Relaxed surfaces of BaS3 (P-421m)

Miller indices refer to the conventional cell with roughly a = 7.0 Å, c = 4.2 Å. A slab's termination, or an adsorbate's site, needn't be the most stable one. Unless it was free, the lattice is the bulk crystal's, which may come from another functional.

A (100) slab (4 Ba and 12 S atoms), relaxed in r2SCAN:
16
Lattice="4.2093 0 0 0 6.9117 0 0 0 28.6332" pbc="T T F"
S 2.053 4.878 7.861
S 0.926 3.577 8.99
Ba 0.031 6.789 9.325
S 2.043 2.267 10.227
S 2.225 5.623 11.402
Ba 0.031 3.359 12.52
S 3.347 6.859 12.644
S 2.225 1.207 13.841
S 1.984 4.663 14.792
S 0.862 3.403 15.989
Ba 4.178 6.815 16.113
S 1.985 2.167 17.231
S 2.167 5.723 18.406
Ba 4.178 3.333 19.308
S 3.283 0.121 19.643
S 2.157 1.422 20.772

A (100) slab (6 Ba and 18 S atoms), relaxed in r2SCAN with the first 10 atoms held:
24
Lattice="4.2093 0 0 0 6.9117 0 0 0 35.5449" pbc="T T F"
S 2.221 1.233 13.821
S 1.988 4.689 14.812
Ba 0 0 16.045
S 0.878 3.456 16.045
S 1.988 2.223 17.277
S 2.221 5.679 18.268
S 3.332 0 19.5
Ba 0 3.456 19.5
S 2.221 1.233 20.733
S 1.988 4.689 21.723
S 2.048 4.914 7.852
S 0.92 3.619 8.987
Ba 0.028 6.826 9.318
S 2.032 2.307 10.227
S 2.221 5.647 11.393
Ba 0.031 3.408 12.535
S 3.344 6.891 12.621
S 0.865 3.436 22.924
Ba 4.179 6.864 23.009
S 1.988 2.191 24.152
S 2.177 5.763 25.318
Ba 4.181 3.37 26.227
S 3.289 0.163 26.557
S 2.161 1.459 27.693
